Relaxed point defects in Li3VO4 (Pmn21)

Each is one defect in a periodic cell, named by the atoms that it adds and removes. Nearby atoms may have rearranged, and its site needn't be the most stable one. Unless it was free, the lattice is the bulk crystal's, which may come from another functional.

One interstitial H atom (HLi24O32V8, atomic moments summing to 0.9 μB), loosely relaxed in r2SCAN:
65
Lattice="6.2856 5.4124 -4.9232 6.2856 -5.4124 -4.9232 -6.2856 5.4124 -4.9232" pbc="T T T"
O 6.273 4.49 -13.033
Li 4.683 3.617 -12.355
Li 7.859 3.615 -12.341
O 9.414 0.89 -10.597
O 3.135 6.36 -10.609
O 3.152 0.927 -10.532
O 6.322 0.767 -10.405
O 4.878 3.67 -10.399
O 7.714 3.684 -10.378
O 1.404 9.096 -10.371
O 1.421 3.691 -10.246
Li 3.209 4.551 -9.976
Li 1.537 1.757 -9.889
Li 4.755 1.794 -9.871
Li 7.849 1.802 -9.89
Li 1.547 7.214 -9.901
V 6.288 4.484 -9.832
V -0.012 9.91 -9.827
Li 1.665 3.693 -8.159
O -0.062 4.525 -8.162
O 6.275 -0.967 -8.066
O 6.284 4.474 -8.116
O -1.744 1.732 -7.952
O 3.198 4.719 -7.998
O 3.088 -0.677 -7.901
O 9.394 -0.729 -7.91
O 7.994 1.745 -7.931
O 4.528 1.752 -7.905
O 1.72 7.148 -7.94
O -1.745 7.153 -7.906
O 1.679 1.83 -7.82
Li 4.669 -1.773 -7.455
Li 6.263 0.895 -7.468
Li 7.838 -1.795 -7.353
Li -0.033 0.92 -7.406
V 9.409 0.922 -7.401
Li -1.602 3.605 -7.374
Li 4.698 3.618 -7.413
Li 7.866 3.613 -7.406
Li -0.011 6.346 -7.411
V 3.135 6.331 -7.39
V 3.116 0.946 -7.344
V -3.14 6.323 -7.324
H 1.377 2.961 -6.361
O 3.136 0.922 -5.628
O 4.83 -1.734 -5.485
O 6.257 0.741 -5.487
O 1.469 3.51 -5.54
O 4.858 3.679 -5.452
O 6.271 -4.69 -5.441
O 0.003 0.713 -5.43
O -1.475 3.621 -5.443
Li 4.704 -3.619 -4.98
Li 4.71 1.808 -4.95
Li 3.13 4.463 -4.976
Li 3.131 -0.91 -4.945
V 6.221 -0.886 -4.95
Li -1.564 1.8 -4.945
Li -3.135 4.48 -4.943
V -0.037 4.528 -4.916
Li 1.569 1.683 -4.801
O 3.131 -0.714 -2.968
O -1.737 1.752 -2.975
O 1.711 1.731 -2.905
Li -0.026 0.908 -2.481

One interstitial H atom (HLi60O80V20, charge +1), relaxed in r2SCAN:
161
Lattice="-12.5712 0 0 -6.2856 -5.4124 9.8463 -6.2856 10.8248 4.9232" pbc="T T T"
O -12.579 -0.931 1.73
O -6.296 -0.934 1.716
O -9.467 -0.675 1.933
O -3.152 -0.721 1.925
O -14.303 1.738 1.92
O -8.027 1.738 1.941
O -4.571 1.73 1.924
O -10.877 1.846 2.039
Li -14.19 3.615 2.348
Li -12.6 0.898 2.424
Li -6.286 0.904 2.427
Li -7.854 3.625 2.412
Li -4.698 3.613 2.413
V -9.441 0.943 2.499
V -3.151 0.914 2.46
H -11.147 2.945 3.47
O -15.72 0.924 4.181
O -9.411 0.916 4.212
O -15.707 6.34 4.174
O -9.446 6.306 4.153
O -11.108 3.503 4.291
O -13.997 3.682 4.341
O -12.564 6.078 4.349
O -13.999 -1.738 4.383
O -11.154 -1.736 4.381
O -7.705 -1.737 4.389
O -4.87 -1.738 4.389
O -12.568 0.72 4.396
O -6.285 0.714 4.4
O -7.698 3.664 4.366
O -4.863 3.679 4.372
O -6.292 6.13 4.377
O -17.448 9.095 4.392
O -14.004 9.092 4.382
O -11.164 9.084 4.376
O -7.714 9.09 4.39
Li -15.724 -0.917 4.891
V -12.577 -0.928 4.921
Li -9.423 -0.943 4.896
V -6.285 -0.923 4.937
Li -14.141 1.76 4.875
Li -7.824 1.799 4.9
Li -4.733 1.802 4.865
Li -15.755 4.518 4.876
V -12.59 4.46 4.861
Li -9.378 4.479 4.852
V -6.285 4.493 4.912
Li -17.305 7.212 4.868
Li -14.144 7.228 4.872
Li -10.997 7.222 4.87
Li -7.854 7.202 4.863
Li -15.724 9.923 4.877
V -12.58 9.906 4.922
Li -9.442 9.916 4.875
V -6.297 9.906 4.934
Li -10.996 1.625 5.034
O -12.572 -0.933 6.637
O -12.55 4.443 6.551
O -6.291 4.482 6.629
O -6.279 -0.936 6.658
O -14.311 -3.677 6.844
O -10.854 -3.676 6.836
O -8.015 -3.681 6.84
O -17.132 1.748 6.822
O -14.286 1.747 6.817
O -15.698 4.692 6.834
O -9.458 4.681 6.814
O -17.126 7.143 6.829
O -14.282 7.144 6.827
O -10.86 7.141 6.818
O -8.026 7.133 6.823
O -4.573 -3.665 6.866
O -15.718 -0.713 6.878
O -9.431 -0.718 6.86
O -10.856 1.731 6.905
O -8.018 1.739 6.854
Li -14.152 -1.805 7.333
Li -10.988 -1.806 7.344
Li -7.881 -1.809 7.318
Li -6.285 0.928 7.306
Li -17.271 3.628 7.335
Li -14.168 3.604 7.349
Li -7.881 3.625 7.34
Li -18.862 6.326 7.33
Li -12.566 6.343 7.34
Li -17.285 9.016 7.343
Li -14.169 9.033 7.346
Li -10.997 9.023 7.346
Li -7.887 9.014 7.338
Li -17.269 -1.795 7.378
V -15.712 0.941 7.366
Li -12.585 0.9 7.364
V -9.421 0.911 7.415
Li -10.959 3.596 7.394
V -15.706 6.33 7.372
V -9.444 6.319 7.365
O -15.723 -4.467 9.125
O -9.439 -4.482 9.1
O -9.416 0.926 9.129
O -15.705 0.987 9.082
O -15.707 6.345 9.089
O -9.444 6.337 9.082
O -12.579 -4.692 9.313
O -6.297 -4.689 9.328
O -13.974 -1.742 9.289
O -11.147 -1.734 9.301
O -7.721 -1.732 9.281
O -18.872 0.746 9.276
O -12.575 0.724 9.32
O -20.289 3.698 9.297
O -17.446 3.694 9.292
O -13.984 3.692 9.29
O -11.154 3.685 9.315
O -18.864 6.145 9.302
O -12.566 6.135 9.298
O -17.422 -1.713 9.417
Li -15.628 -0.837 9.694
Li -17.324 -3.65 9.782
Li -14.125 -3.613 9.806
Li -11.023 -3.617 9.802
Li -7.86 -3.622 9.8
V -18.902 -0.881 9.814
V -12.563 -0.918 9.844
Li -9.449 -0.914 9.798
Li -20.423 1.836 9.802
Li -17.301 1.828 9.782
Li -14.114 1.825 9.809
Li -11.018 1.803 9.809
V -18.865 4.509 9.838
Li -15.719 4.504 9.799
Li -9.433 4.512 9.819
Li -20.428 7.204 9.799
Li -17.302 7.204 9.799
Li -14.124 7.207 9.804
Li -11.015 7.212 9.816
V -12.572 4.505 9.855
Li -17.161 -1.717 11.485
O -18.89 -0.891 11.535
O -12.563 -0.932 11.561
O -18.867 4.489 11.556
O -12.578 4.492 11.571
O -15.645 -0.685 11.682
O -17.134 1.736 11.745
O -9.434 -0.713 11.76
O -20.582 1.747 11.762
O -10.848 1.742 11.769
O -14.292 1.771 11.773
O -22.017 4.704 11.79
O -15.721 4.694 11.768
Li -18.863 0.947 12.217
V -22 0.924 12.299
V -15.706 0.93 12.278
Li -12.569 0.917 12.256
Li -20.453 3.63 12.265
Li -17.279 3.626 12.257
Li -14.164 3.638 12.278
Li -10.995 3.618 12.275
V -22.01 6.339 12.325
Li -18.864 6.328 12.261
V -15.723 6.331 12.304
Li -12.584 6.326 12.275

One interstitial H atom (HLi60O80V20, charge -1), loosely relaxed in r2SCAN:
161
Lattice="-12.5712 0 0 -6.2856 -5.4124 9.8463 -6.2856 10.8248 4.9232" pbc="T T T"
O -12.57 -0.932 1.695
O -9.445 -0.719 1.908
O -3.124 -0.719 1.908
O -14.297 1.736 1.888
O -10.845 1.736 1.888
O -7.995 1.717 1.924
O -4.575 1.717 1.923
Li -12.571 0.916 2.385
V -9.431 0.915 2.446
V -3.139 0.915 2.447
Li -14.158 3.603 2.389
Li -10.984 3.603 2.389
Li -7.866 3.587 2.427
Li -4.704 3.587 2.427
Li -6.286 0.844 2.515
O -15.69 0.945 4.162
O -9.451 0.945 4.162
O -15.72 6.327 4.17
O -9.422 6.326 4.171
O -7.789 -1.657 4.312
O -4.781 -1.656 4.311
O -13.985 -1.733 4.374
O -11.156 -1.733 4.374
O -6.286 0.645 4.427
O -12.571 0.721 4.372
O -13.992 3.674 4.353
O -11.15 3.674 4.353
O -7.702 3.655 4.387
O -4.869 3.655 4.388
O -12.571 6.127 4.366
O -6.286 6.117 4.389
O -17.438 9.083 4.361
O -13.992 9.069 4.353
O -11.149 9.069 4.354
O -7.703 9.082 4.362
Li -15.713 -0.89 4.867
V -12.571 -0.915 4.918
Li -9.428 -0.89 4.867
Li -7.797 1.717 4.87
Li -4.775 1.717 4.871
Li -14.121 1.8 4.873
Li -11.021 1.8 4.873
Li -15.717 4.483 4.879
V -12.571 4.487 4.896
Li -9.425 4.483 4.879
V -6.285 4.477 4.925
Li -17.302 7.204 4.88
Li -14.131 7.202 4.86
Li -11.012 7.202 4.86
Li -7.841 7.204 4.881
Li -15.707 9.894 4.872
V -12.571 9.888 4.895
Li -9.434 9.894 4.872
V -6.285 9.907 4.898
V -6.285 -1.075 5
H -6.285 -2.737 5.661
O -12.57 -0.93 6.637
O -12.571 4.465 6.611
O -6.286 4.475 6.643
O -12.571 9.871 6.602
O -6.285 -0.781 6.726
O -14.257 -3.69 6.842
O -10.885 -3.69 6.841
O -15.704 -0.716 6.848
O -9.437 -0.716 6.848
O -14.28 1.73 6.836
O -10.862 1.73 6.836
O -17.106 1.762 6.848
O -8.037 1.763 6.848
O -15.702 4.699 6.848
O -9.44 4.699 6.848
O -17.134 7.145 6.846
O -8.009 7.145 6.846
O -14.295 7.153 6.811
O -10.847 7.153 6.811
O -8.082 -3.694 6.901
O -4.489 -3.693 6.902
Li -17.313 -1.787 7.306
Li -14.157 -1.811 7.335
Li -10.984 -1.812 7.334
Li -7.829 -1.789 7.305
Li -12.571 0.905 7.341
Li -6.286 0.979 7.324
Li -17.256 3.626 7.336
Li -14.157 3.606 7.337
Li -10.985 3.606 7.337
Li -7.886 3.626 7.336
Li -18.857 6.324 7.337
Li -12.571 6.32 7.29
Li -17.271 9.024 7.338
Li -14.163 9.04 7.341
Li -10.979 9.04 7.34
Li -7.87 9.024 7.339
V -15.705 0.919 7.381
V -9.437 0.919 7.381
V -15.7 6.339 7.386
V -9.442 6.339 7.386
O -15.67 -4.512 9.128
O -9.472 -4.512 9.127
O -15.705 0.924 9.103
O -9.437 0.924 9.103
O -15.681 6.357 9.1
O -9.462 6.358 9.1
O -12.572 6.047 9.204
O -12.571 -4.71 9.287
O -6.285 -4.695 9.281
O -13.988 -1.751 9.305
O -11.154 -1.75 9.304
O -17.434 -1.733 9.294
O -7.707 -1.733 9.293
O -18.857 0.739 9.321
O -12.571 0.703 9.313
O -14 3.632 9.292
O -11.141 3.633 9.292
O -20.28 3.682 9.295
O -17.433 3.682 9.295
O -18.857 6.133 9.31
Li -17.28 -3.623 9.763
Li -14.103 -3.632 9.82
Li -11.039 -3.632 9.82
Li -7.862 -3.624 9.764
V -18.857 -0.911 9.818
Li -15.713 -0.92 9.785
V -12.571 -0.934 9.848
Li -9.429 -0.92 9.784
Li -20.423 1.799 9.791
Li -17.29 1.799 9.791
Li -14.126 1.779 9.804
Li -11.016 1.78 9.803
V -18.857 4.494 9.836
Li -15.697 4.508 9.797
V -12.571 4.458 9.81
Li -9.445 4.509 9.797
Li -20.429 7.214 9.803
Li -17.285 7.214 9.802
Li -14.025 7.307 9.832
Li -11.114 7.309 9.834
O -18.856 -0.938 11.541
O -12.572 4.508 11.535
O -12.571 -0.945 11.568
O -18.857 4.463 11.554
O -15.701 -0.733 11.763
O -9.441 -0.733 11.763
O -20.587 1.716 11.755
O -17.127 1.715 11.756
O -14.287 1.726 11.764
O -10.856 1.726 11.764
O -21.981 4.668 11.767
O -15.732 4.667 11.768
Li -18.857 0.898 12.237
Li -20.443 3.593 12.249
Li -17.271 3.592 12.249
Li -14.154 3.626 12.242
Li -10.988 3.627 12.241
Li -12.572 6.395 12.181
V -22.008 0.905 12.299
V -15.706 0.904 12.299
Li -12.571 0.898 12.271
V -21.948 6.302 12.329
Li -18.857 6.305 12.255
V -15.766 6.302 12.328
